Relaxed structures: P-3m1 Tm2O2S(01-11) on P21/c Bi2O3(010)

3 cells of Tm2O2S(01-11) on 2 of Bi2O3(010), with [1-213] along [101]; the film is strained by +0.5% and −0.1% in the plane and +0.0% along its normal. The learned potential PET-MAD placed the film on the substrate, for up to three pairs of terminations. DFT then relaxed up to 6 Å on each side of the interface, with the rest of the substrate held and the rest of the film rigid, and the same atoms of each slab alone.

The interface (40 Bi, 102 O, 21 S and 42 Tm atoms), relaxed in r2SCAN+rVV10:
205
Lattice="-2.9983 6.8692 0 -8.7405 -6.8692 0 0 0 53.76" pbc="T T F"
O -8.21 -2.061 6.733
O -5.339 4.808 6.733
Bi -6.377 -1.073 6.796
Bi -3.506 5.796 6.796
O -5.357 -2.629 7.79
O -2.486 4.24 7.79
Bi -8.308 1.818 7.926
Bi -2.438 1.818 7.926
O -10.24 0.028 8.073
O -4.371 0.028 8.073
O -7.157 -0.113 8.542
O -1.288 -0.113 8.542
Bi -9.274 -2.022 8.563
Bi -3.404 -2.022 8.563
O -9.299 -4.359 8.681
O -6.428 2.51 8.681
Bi -8.225 -6.011 9.744
Bi -5.354 0.858 9.744
O -6.234 -4.846 9.799
O -3.363 2.023 9.799
Bi -6.779 -2.48 10.847
O -10.747 -1.4 10.752
O -4.878 -1.4 10.752
Bi -3.908 4.389 10.847
O -7.78 -0.859 11.949
O -1.91 -0.859 11.949
Bi -7.925 1.535 11.964
Bi -2.056 1.535 11.964
O -8.689 -3.513 12.077
O -5.818 3.356 12.077
O -5.921 -3.356 12.592
O -3.05 3.513 12.592
Bi -9.683 -1.535 12.705
Bi -3.814 -1.535 12.705
O -9.829 0.859 12.719
O -3.959 0.859 12.719
Bi -7.825 -4.363 13.842
Bi -4.954 2.506 13.842
O -6.9 1.423 13.955
O -1.03 1.423 13.955
O -8.335 -2.012 14.743
O -5.464 4.857 14.743
Bi -6.389 -0.928 14.856
Bi -3.518 5.941 14.856
O -5.395 -2.576 15.978
Bi -8.248 1.9 15.993
Bi -2.378 1.9 15.993
O -2.524 4.293 15.978
O -10.354 0.079 16.106
O -4.485 0.079 16.106
O -7.254 -0.079 16.62
O -1.384 -0.079 16.62
O -9.215 -4.294 16.748
Bi -9.361 -1.9 16.733
Bi -3.491 -1.9 16.733
O -6.344 2.576 16.748
Bi -8.221 -5.941 17.87
Bi -5.35 0.928 17.87
O -6.275 -4.857 17.984
O -3.404 2.012 17.984
O -10.708 -1.423 18.772
O -4.839 -1.423 18.772
Bi -6.785 -2.506 18.885
Bi -3.914 4.363 18.885
O -7.78 -0.859 20.007
O -1.91 -0.859 20.007
Bi -7.925 1.535 20.022
Bi -2.056 1.535 20.022
O -8.689 -3.513 20.135
O -5.818 3.356 20.135
O -5.921 -3.356 20.649
O -3.05 3.513 20.649
Bi -9.691 -1.546 20.741
Bi -3.808 -1.548 20.741
O -9.839 0.853 20.749
O -3.979 0.862 20.734
Bi -7.845 -4.403 21.887
Bi -4.952 2.464 21.888
O -6.893 1.435 21.988
O -1.052 1.444 22.01
Bi -6.389 -0.865 22.842
O -8.335 -2.059 22.877
O -5.44 4.869 22.905
Bi -3.48 5.978 22.957
O -4.487 0.13 23.972
O -5.339 -2.445 24.058
O -10.329 0.148 24.086
O -2.403 4.392 24.077
Bi -2.402 2.038 24.22
Bi -8.337 2.104 24.195
O -7.394 -0.031 24.495
O -1.387 -0.001 24.657
Bi -9.212 -1.734 24.767
Bi -3.432 -1.741 24.751
O -6.347 2.659 24.814
O -9.144 -4.245 24.909
Bi -5.472 0.967 25.783
Bi -8.215 -5.865 25.865
O -3.532 1.863 26.089
O -6.245 -4.83 26.175
O -7.14 -2.639 27.809
O -4.142 -0.488 27.782
O -1.108 1.824 27.859
Tm -3.198 1.489 28.296
S -6.092 2.11 28.441
S -3.173 4.415 28.416
Tm -5.91 -4.285 28.463
Tm -9.108 -3.092 28.501
Tm -6.2 -0.865 28.498
S -9.028 -0.25 28.478
Tm -2.934 -1.98 28.824
Tm -8.731 -6.6 28.952
O -4.994 -2.431 29.443
O -7.83 -4.649 29.486
O -2.071 -0.097 29.489
O -9.405 -2.706 30.612
O -6.482 -0.43 30.589
O -3.584 1.89 30.552
Tm -8.551 -0.77 31.285
Tm -5.642 1.501 31.273
Tm -2.735 3.777 31.273
S -8.384 2.017 31.424
S -5.495 4.333 31.444
S -11.329 -0.247 31.5
Tm -8.135 -4.274 31.611
Tm -5.256 -2.036 31.59
Tm -2.376 0.32 31.602
O -7.308 -2.36 32.291
O -4.415 -0.082 32.281
O -1.486 2.216 32.284
O -8.834 -0.446 33.459
O -5.921 1.843 33.459
O -3.007 4.133 33.459
Tm -10.916 -0.825 34.166
Tm -8.002 1.465 34.166
Tm -5.089 3.755 34.166
S -7.735 -4.849 34.307
S -4.822 -2.559 34.307
S -1.908 -0.269 34.307
Tm -7.554 -2.005 34.448
Tm -4.64 0.284 34.448
Tm -1.727 2.574 34.448
O -9.635 -2.382 35.156
O -6.721 -0.092 35.156
O -3.808 2.198 35.156
O -11.17 -0.462 36.334
O -8.256 1.828 36.334
O -5.343 4.117 36.334
Tm -7.339 -5.42 37.042
Tm -4.426 -3.13 37.042
Tm -1.512 -0.84 37.042
S -7.157 -2.575 37.182
S -4.244 -0.285 37.182
S -1.33 2.005 37.182
Tm -9.889 -2.021 37.323
Tm -6.976 0.269 37.323
Tm -4.062 2.558 37.323
O -9.057 -0.108 38.031
O -6.143 2.182 38.031
O -3.23 4.471 38.031
O -7.593 -5.057 39.209
O -4.68 -2.768 39.209
O -1.766 -0.478 39.209
Tm -6.761 -3.146 39.917
Tm -3.848 -0.856 39.917
Tm -0.934 1.433 39.917
S -9.493 -2.591 40.058
S -6.579 -0.301 40.058
S -3.666 1.989 40.058
Tm -9.311 0.253 40.198
Tm -6.398 2.543 40.198
Tm -3.484 4.832 40.198
O -11.392 -0.124 40.906
O -8.479 2.166 40.906
O -5.565 4.456 40.906
O -6.996 -2.786 42.134
O -4.082 -0.497 42.134
O -1.169 1.793 42.134
Tm -9.076 -3.134 42.841
Tm -6.163 -0.844 42.841
Tm -3.249 1.446 42.841
S -8.924 -0.301 42.998
S -6.01 1.989 42.998
S -3.097 4.278 42.998
Tm -8.672 -6.653 43.192
Tm -5.758 -4.363 43.192
Tm -2.845 -2.074 43.192
O -7.836 -4.718 43.935
O -4.923 -2.428 43.935
O -2.009 -0.139 43.935
O -9.369 -2.74 44.999
O -6.456 -0.45 44.999
O -3.542 1.839 44.999
Tm -8.515 -0.831 45.743
Tm -5.602 1.459 45.743
Tm -2.688 3.748 45.743
Tm -8.155 -4.296 46.132
Tm -5.242 -2.006 46.132
Tm -2.328 0.284 46.132
S -11.243 -0.336 46.15
S -8.329 1.954 46.15
S -5.416 4.244 46.15
O -7.325 -2.351 46.772
O -4.412 -0.061 46.772
O -1.498 2.229 46.772

The strained slab of P-3m1 Tm2O2S(01-11) alone (42 O, 21 S and 42 Tm atoms), relaxed in r2SCAN+rVV10:
105
Lattice="-2.9983 6.8692 0 -8.7405 -6.8692 0 0 0 33.6" pbc="T T F"
O -7 -2.741 7.455
O -4.087 -0.451 7.455
O -1.174 1.839 7.455
Tm -9.054 -3.123 8.047
Tm -6.141 -0.833 8.047
S -8.985 -0.185 8.017
Tm -3.227 1.457 8.047
S -6.071 2.105 8.017
S -3.158 4.394 8.017
Tm -8.723 -6.553 8.424
Tm -5.809 -4.264 8.424
Tm -2.896 -1.974 8.424
O -7.853 -4.661 9.126
O -4.939 -2.372 9.126
O -2.026 -0.082 9.126
O -9.384 -2.685 10.179
O -6.471 -0.395 10.179
O -3.557 1.895 10.179
Tm -8.541 -0.761 10.871
Tm -5.628 1.529 10.871
Tm -2.714 3.819 10.871
S -11.298 -0.23 11.071
S -8.385 2.059 11.071
S -5.471 4.349 11.071
Tm -8.156 -4.254 11.229
Tm -5.242 -1.965 11.229
Tm -2.329 0.325 11.229
O -7.306 -2.331 11.901
O -4.393 -0.041 11.901
O -1.479 2.249 11.901
O -8.822 -0.415 13.078
O -5.908 1.874 13.078
O -2.995 4.164 13.078
Tm -10.903 -0.794 13.786
Tm -7.99 1.496 13.786
Tm -5.076 3.786 13.786
S -7.723 -4.818 13.927
S -4.81 -2.528 13.927
S -1.896 -0.238 13.927
Tm -7.542 -1.974 14.067
Tm -4.628 0.315 14.067
Tm -1.715 2.605 14.067
O -9.623 -2.351 14.775
O -6.709 -0.061 14.775
O -3.796 2.228 14.775
O -11.157 -0.431 15.953
O -8.244 1.858 15.953
O -5.33 4.148 15.953
Tm -7.327 -5.389 16.661
Tm -4.413 -3.099 16.661
Tm -1.5 -0.81 16.661
S -7.145 -2.544 16.802
S -4.232 -0.254 16.802
S -1.318 2.036 16.802
Tm -9.877 -1.99 16.942
Tm -6.964 0.3 16.942
Tm -4.05 2.589 16.942
O -9.045 -0.077 17.65
O -6.131 2.213 17.65
O -3.218 4.502 17.65
O -7.581 -5.027 18.828
O -4.668 -2.737 18.828
O -1.754 -0.447 18.828
Tm -6.749 -3.115 19.536
Tm -3.835 -0.825 19.536
Tm -0.922 1.464 19.536
S -9.48 -2.56 19.677
S -6.567 -0.27 19.677
S -3.654 2.02 19.677
Tm -9.299 0.284 19.817
Tm -6.386 2.573 19.817
Tm -3.472 4.863 19.817
O -11.38 -0.093 20.525
O -8.466 2.197 20.525
O -5.553 4.487 20.525
O -6.984 -2.755 21.754
O -4.07 -0.466 21.754
O -1.157 1.824 21.754
Tm -9.064 -3.103 22.461
Tm -6.151 -0.813 22.461
Tm -3.237 1.477 22.461
S -8.912 -0.27 22.617
S -5.998 2.019 22.617
S -3.085 4.309 22.617
Tm -8.66 -6.622 22.811
Tm -5.746 -4.332 22.811
Tm -2.833 -2.043 22.811
O -7.824 -4.687 23.555
O -4.91 -2.397 23.555
O -1.997 -0.108 23.555
O -9.357 -2.709 24.618
O -6.444 -0.42 24.618
O -3.53 1.87 24.618
Tm -8.503 -0.8 25.363
Tm -5.589 1.49 25.363
Tm -2.676 3.779 25.363
Tm -8.143 -4.265 25.751
Tm -5.23 -1.975 25.751
S -11.231 -0.305 25.769
Tm -2.316 0.315 25.751
S -8.317 1.985 25.769
S -5.404 4.275 25.769
O -7.313 -2.32 26.391
O -4.399 -0.03 26.391
O -1.486 2.26 26.391
